Relaxed surfaces of CaC2 (I4/mmm)

Miller indices refer to the conventional cell with roughly a = 3.9 Å, c = 6.4 Å. A slab's termination, or an adsorbate's site, needn't be the most stable one. Unless it was free, the lattice is the bulk crystal's, which may come from another functional.

A (110) slab (12 C and 6 Ca atoms), relaxed in r2SCAN+rVV10:
18
Lattice="4.1918 0 0 -0.6654 4.1387 0 0 0 28.6133" pbc="T T F"
C 2.241 1.663 7.478
C 1.286 2.476 7.478
Ca 0 0 7.576
C 3.715 0.406 10.235
Ca 1.763 2.069 10.21
C -0.189 3.733 10.235
C 2.24 1.663 12.945
C 1.287 2.475 12.945
Ca 0 0 12.953
C 3.715 0.406 15.669
Ca 1.763 2.069 15.66
C -0.189 3.733 15.669
Ca 0 0 18.403
C 2.24 1.663 18.378
C 1.287 2.475 18.378
Ca 1.763 2.069 21.037
C 3.715 0.407 21.135
C -0.188 3.732 21.135

A (110) slab (16 C and 8 Ca atoms), relaxed in r2SCAN+rVV10 with the first 6 atoms held:
24
Lattice="4.1918 0 0 -0.6654 4.1387 0 0 0 34.0506" pbc="T T F"
C 3.715 0.406 15.666
Ca 1.763 2.069 15.666
C -0.189 3.733 15.666
Ca 0 0 18.385
C 2.24 1.663 18.385
C 1.287 2.475 18.385
C 2.241 1.663 7.478
C 1.286 2.476 7.478
Ca 0 0 7.576
C 3.715 0.406 10.235
Ca 1.763 2.069 10.21
C -0.189 3.733 10.235
C 2.24 1.663 12.945
C 1.287 2.475 12.945
Ca 0 0 12.953
C 3.715 0.406 21.106
Ca 1.763 2.069 21.098
C -0.189 3.733 21.106
Ca 0 0 23.841
C 2.24 1.663 23.815
C 1.287 2.475 23.815
Ca 1.763 2.069 26.474
C 3.715 0.407 26.572
C -0.188 3.732 26.572
